Relaxed surfaces of MnSiO3 (P21/c)

Miller indices refer to the conventional cell with roughly a = 9.6 Å, b = 9.2 Å, c = 5.3 Å, beta = 103.3°. A slab's termination, or an adsorbate's site, needn't be the most stable one. Unless it was free, the lattice is the bulk crystal's, which may come from another functional.

A (110) slab (16 Mn, 48 O and 16 Si atoms), relaxed in r2SCAN+U:
80
Lattice="5.3185 0 0 2.1454 13.158 0 0 0 26.993" pbc="T T F"
O 2.272 2.189 7.132
O 6.004 8.768 7.129
Mn 1.65 4.005 7.658
O 6.083 5.969 7.685
Mn 5.385 10.583 7.66
O 4.5 12.549 7.69
Si 2.349 0.963 8.125
Si 6.083 7.54 8.122
O 5.225 3.334 8.541
O 3.642 9.913 8.543
Mn 4.589 5.235 9.018
Mn 3.005 11.812 9.02
O 0.943 0.936 9.104
O 4.682 7.516 9.106
O 3.607 1.189 9.2
O 2.029 7.762 9.189
Si 5.025 2.006 9.419
O 2.7 4.449 9.435
Si 3.441 8.583 9.417
O 6.433 11.028 9.437
O 4.955 2.359 10.993
Si 2.296 4.771 10.951
O 6.087 5.447 10.969
O 3.366 8.934 10.992
Si 6.029 11.351 10.953
O 4.5 12.026 10.969
O 3.463 5.854 11.429
O 7.195 12.434 11.431
Mn 3.214 1.617 11.717
Mn 1.629 8.196 11.723
O 2.314 3.555 12.022
O 6.046 10.134 12.024
Si 4.955 5.846 12.143
Si 3.369 12.424 12.145
O 1.588 0.753 12.604
O 5.318 7.332 12.604
Mn 0.56 2.631 12.842
Mn 4.291 9.211 12.842
O 4.981 4.698 13.278
O 3.395 11.276 13.279
O 4.066 1.884 13.713
O 2.48 8.462 13.714
Mn 3.17 3.948 14.15
Mn 6.901 10.529 14.15
O 2.142 5.828 14.388
O 5.873 12.407 14.387
Si 4.092 0.735 14.846
Si 2.506 7.314 14.849
O 1.415 3.025 14.968
O 5.147 9.605 14.969
Mn 5.832 4.964 15.269
Mn 4.247 11.543 15.275
O 0.266 0.726 15.56
O 3.998 7.306 15.563
O 2.961 1.134 16.022
Si 1.432 1.809 16.039
O 4.095 4.226 16
O 1.374 7.713 16.023
Si 5.165 8.389 16.041
O 2.506 10.801 15.999
O 1.028 2.132 17.555
Si 4.02 4.577 17.574
O 4.761 8.711 17.557
Si 2.436 11.154 17.573
O 5.432 5.398 17.802
O 3.854 11.971 17.791
O 2.78 5.644 17.886
O 6.518 12.224 17.887
Mn 4.457 1.348 17.973
Mn 2.872 7.925 17.974
O 3.819 3.247 18.449
O 2.236 9.826 18.451
Si 1.378 5.62 18.869
Si 5.112 12.197 18.866
O 2.961 0.611 19.301
Mn 2.076 2.577 19.332
O 1.378 7.192 19.306
Mn 5.811 9.155 19.334
O 1.457 4.392 19.861
O 5.188 10.971 19.859

A (010) slab (16 Mn, 48 O and 16 Si atoms), relaxed in r2SCAN+U:
80
Lattice="5.3185 0 0 2.1454 9.3734 0 0 0 32.6182" pbc="T T F"
O 2.763 5.792 7.203
O 5.706 8.249 7.285
Mn 4.169 7.085 7.406
O 4.271 1.179 8.618
O 2.221 3.46 8.576
Si 2.327 5.074 8.559
Si 6.303 8.941 8.587
Mn 0.592 2.32 8.673
O 2.556 8.413 8.979
O 6.181 5.64 9.141
O 3.522 5.566 9.626
O 5.211 8.463 9.79
O 1.471 1.137 10.237
Mn 3.252 2.343 10.23
O 5.046 3.497 10.238
Si 4.996 5.12 10.183
Si 3.654 8.889 10.163
O 3.225 8.157 11.519
O 5.243 5.835 11.597
Mn 6.839 7.081 11.589
O 2.298 3.534 11.765
O 4.225 1.231 11.862
Mn 0.621 2.328 11.87
Mn 4.202 7.028 13.056
Si 3.818 0.484 13.216
Si 2.357 4.262 13.187
O 2.404 5.881 13.179
O 5.975 8.234 13.173
O 2.288 0.954 13.659
O 0.967 3.726 13.921
O 3.629 3.718 14.082
O 4.953 0.956 14.345
Si 1.161 0.474 14.785
Si 5.011 4.269 14.809
O 5.043 5.888 14.813
O 3.315 8.226 14.835
Mn 6.848 7.036 14.93
O 1.578 1.215 16.144
Mn 3.3 2.319 16.198
O 4.965 3.568 16.248
O 2.499 5.805 16.37
Mn 4.165 7.053 16.417
O 5.887 8.157 16.475
Mn 0.616 2.337 17.686
O 4.149 1.147 17.782
O 2.421 3.485 17.804
Si 2.453 5.104 17.809
Si 6.303 8.899 17.833
O 2.511 8.417 18.275
O 3.835 5.655 18.536
O 6.497 5.647 18.697
O 5.176 8.42 18.96
O 1.49 1.139 19.445
O 5.06 3.492 19.438
Si 5.108 5.111 19.43
Si 3.647 8.889 19.403
Mn 3.263 2.346 19.56
Mn 6.843 7.046 20.745
O 3.239 8.143 20.757
O 5.166 5.839 20.853
Mn 0.625 2.293 21.027
O 2.221 3.538 21.021
O 4.239 1.217 21.099
Si 2.468 4.253 22.434
O 2.418 5.877 22.378
Mn 4.212 7.03 22.386
O 5.994 8.236 22.38
Si 3.811 0.484 22.455
O 2.254 0.91 22.828
O 3.942 3.807 22.993
O 1.284 3.734 23.477
O 4.908 0.96 23.639
Mn 6.873 7.053 23.944
Si 1.161 0.431 24.031
O 5.242 5.914 24.042
O 3.194 8.194 24.001
Si 5.137 4.3 24.059
Mn 3.295 2.289 25.209
O 1.758 1.124 25.334
O 4.702 3.582 25.415

A (120) slab (24 Mn, 72 O and 24 Si atoms), relaxed in r2SCAN+U with the first 66 atoms held:
120
Lattice="5.3185 0 0 -1.0277 20.8978 0 0 0 29.7378" pbc="T T F"
O -0.792 16.387 11.536
Si 3.635 9.35 11.638
Mn 3.3 2.037 11.669
Si 2.453 5.245 11.89
Mn 2.786 12.585 11.871
O 0.146 19.217 11.985
O 1.582 1.016 12.11
O 3.843 6.053 12.291
Si 4.497 14.941 12.261
O 1.069 11.613 12.412
O 1.184 6.131 12.45
O 2.423 3.789 12.594
Mn 3.669 18.196 12.595
Mn 0.622 2.702 13.001
O 1.868 17.109 13.001
O 3.107 14.767 13.146
O 3.222 9.284 13.184
Si -0.207 5.957 13.335
O 0.448 14.845 13.305
O 2.708 19.882 13.486
O 4.145 1.68 13.611
Mn 1.505 8.313 13.725
Si 1.838 15.652 13.706
Mn 0.991 18.861 13.927
Si 0.656 11.548 13.958
O 5.082 4.511 14.06
O 4.447 12.17 14.142
O -0.166 7.224 14.314
Si 4.148 0.25 14.376
O -0.68 17.73 14.431
O 0.659 10.069 14.625
Mn 3.281 3.526 14.674
O 1.788 12.472 14.756
O 0.357 0.017 14.982
O 1.486 2.42 15.112
Mn 4.183 8.963 15.064
O 1.798 15.657 15.307
O 2.312 5.265 15.424
Si 3.315 12.239 15.362
O 3.017 0.319 15.595
O 2.381 7.978 15.678
Si 1.489 0.942 15.78
Mn 0.127 14.526 15.811
Mn 0.641 4.176 16.013
Si -0.721 17.734 16.032
O 3.319 10.809 16.127
O 3.728 13.505 16.252
Si 2.352 6.532 16.403
O 0.67 18.542 16.433
O 4.242 3.205 16.554
O 3.329 18.62 16.592
Mn 1.524 9.787 16.737
O -0.75 16.278 16.736
O -0.278 8.7 17.143
Mn 2.767 15.191 17.143
O 1.077 0.876 17.326
O 0.962 6.358 17.288
O 3.621 6.436 17.447
Si 1.939 18.446 17.477
O 0.563 11.473 17.628
Si -0.307 7.244 17.848
O 0.972 14.169 17.752
Mn 3.65 20.802 17.867
Si 3.829 3.139 18.1
Mn 4.164 10.452 18.068
O 1.909 17 18.202
O 2.101 1.365 7.225
O 2.172 4.15 7.532
Mn 0.608 0.353 7.938
Si 2.19 2.683 8.131
O 3.411 20.051 8.401
Mn 1.468 5.668 8.526
O 0.787 2.401 9.061
O 5.018 4.83 9.131
O 3.459 2.558 9.242
O 0.599 7.513 9.213
Si 4.874 3.315 9.642
O 0.859 10.29 9.582
Si 2.757 19.94 9.842
O 1.176 20.566 9.95
Mn 4.292 6.483 10.058
Si 0.965 8.8 10.131
O 2.517 5.397 10.303
Mn 0.074 11.768 10.587
O 2.611 18.483 10.559
O 2.49 8.518 10.773
O 3.821 20.868 10.786
Mn 0.935 17.497 11.074
O 3.67 10.899 11.155
Si 0.09 20.674 11.214
O 4.908 3.22 11.255
O 4.444 13.634 11.286
O -0.205 8.652 11.371
O 2.35 3.838 18.367
O 2.556 9.27 18.483
Si 1.027 12.713 18.524
O 1.992 19.753 18.451
O 3.793 1.59 18.582
Mn 0.183 15.891 18.664
O 4.974 3.971 18.964
O 2.614 12.519 18.952
Mn 2.071 0.721 19.151
O 3.825 14.903 19.178
O 4.947 7.092 19.435
Si 1.18 3.689 19.606
Mn 3.172 6.007 19.68
O -0.059 12.82 19.788
Si 3.679 13.447 19.896
Si 2.59 9.175 20.097
O 1.286 2.199 20.156
O 1.546 4.977 20.525
O 4.005 9.931 20.497
O 2.446 7.659 20.608
O 1.358 10.089 20.678
Mn 0.678 6.821 21.212
O 3.025 13.336 21.337
Si -0.044 9.807 21.608
Mn 1.536 12.137 21.799
O -0.026 8.339 22.207
O 0.045 11.124 22.514

A (011) slab (24 Mn, 72 O and 24 Si atoms), relaxed in r2SCAN+U with the first 40 atoms held:
120
Lattice="9.6158 0 0 -1.1866 10.5901 0 0 0 27.5315" pbc="T T F"
Si 8.894 1.838 11.661
Si 3.497 7.219 11.861
O 0.858 1.968 12.006
O 8.176 3.306 11.98
Mn 1.821 4.054 12.105
O 5.081 7.371 12.156
Mn 6.015 9.432 12.253
O 3.396 0.498 12.526
O 8.078 0.769 12.532
O 2.803 5.907 12.462
O 2.654 8.447 12.585
O 7.485 5.771 12.696
O 5.182 3.257 12.773
O -0.341 9.15 12.957
Si 8.3 4.471 13.155
Si 2.904 9.892 13.333
O 0.264 4.697 13.446
Mn 1.223 6.61 13.619
O 4.488 10.065 13.617
Mn 1.817 1.119 13.729
Mn 6.612 1.419 13.803
O 2.755 3.063 13.915
Mn 6.019 6.518 13.913
O 6.978 8.431 14.085
Si 4.338 3.236 14.199
Si 8.558 8.657 14.376
O 7.583 3.978 14.575
O -0.242 7.357 14.835
O 2.061 9.871 14.759
O 4.589 4.681 14.946
O 0.351 1.769 15
O 5.033 2.04 15.006
O 4.44 7.221 15.069
Mn 1.228 3.696 15.278
O 2.162 5.757 15.375
Mn 5.422 9.075 15.427
O 7.572 0.57 15.526
O -0.934 9.822 15.552
Si 3.745 5.91 15.671
Si 9.151 0.7 15.871
O 0.819 9.848 7.668
O 6.452 4.632 7.796
Mn 3.512 0.962 7.905
O 9.188 3.128 7.912
O 3.93 8.131 7.851
Mn 7.466 6.512 7.985
O 7.917 8.481 8.027
O 9.267 0.337 8.076
O 4.126 2.977 8.071
O 5.767 0.494 8.228
Mn 5.904 9.34 8.384
Si -0.598 9.613 8.405
Si 5.069 4.212 8.485
O 3.927 5.423 8.5
Si 0.035 1.809 8.641
O 0.788 7.008 8.669
Mn 2.076 8.575 8.658
O 1.641 1.83 8.936
Si 4.266 6.989 8.91
Mn 2.322 3.826 9.019
Mn 7.817 3.77 9.248
O 5.844 7.062 9.182
O 8.331 5.728 9.718
O 2.626 10.489 9.733
Si 5.414 0.283 9.796
Si 0.294 6.19 9.936
O 8.727 1.799 10.044
O 5.58 4.057 10.125
O -0.17 9.628 10.117
O 3.317 7.287 10.229
O 1.112 4.84 10.276
O 5.2 9.729 10.342
Mn 2.366 0.957 10.781
O 5.574 1.579 10.803
O 3.284 3.021 10.887
Mn 6.702 6.521 10.972
Si 4.862 2.978 11.176
O 7.477 8.379 11.205
O 0.28 7.221 11.274
Si -0.594 8.613 11.387
Si 7.837 4.516 16.144
O -0.235 4.749 16.327
O 6.963 5.908 16.258
Si 2.381 10.151 16.355
Mn 0.54 6.607 16.56
O 3.959 10.108 16.644
O 2.854 0.959 16.729
Mn 6.063 1.581 16.751
O 2.043 3.399 17.19
O 3.926 5.842 17.303
O 6.131 8.288 17.255
O 7.413 3.501 17.415
O 1.663 9.071 17.407
O 9.319 0.739 17.487
Si 6.949 6.939 17.596
Si 3.015 2.255 17.736
O 4.617 2.639 17.799
O 8.528 7.4 17.813
O 1.399 6.067 18.35
Mn -0.574 9.359 18.283
Mn 4.921 9.302 18.512
O 6.788 0.708 18.595
Si 2.977 6.139 18.622
Si 8.394 0.729 18.89
Mn 5.167 4.553 18.873
O 6.456 6.12 18.862
O 3.316 7.705 19.031
Si 2.174 8.917 19.046
Si 7.841 3.515 19.127
Mn 1.338 3.788 19.148
O 2.662 2.045 19.304
O 8.778 2.201 19.455
O 8.942 4.647 19.505
Mn -0.223 6.616 19.547
O 3.117 10.152 19.46
Mn 4.919 1.576 19.626
O 7.67 9.999 19.619
O 3.314 4.998 19.68
O 0.79 8.496 19.736
O 6.424 3.28 19.863
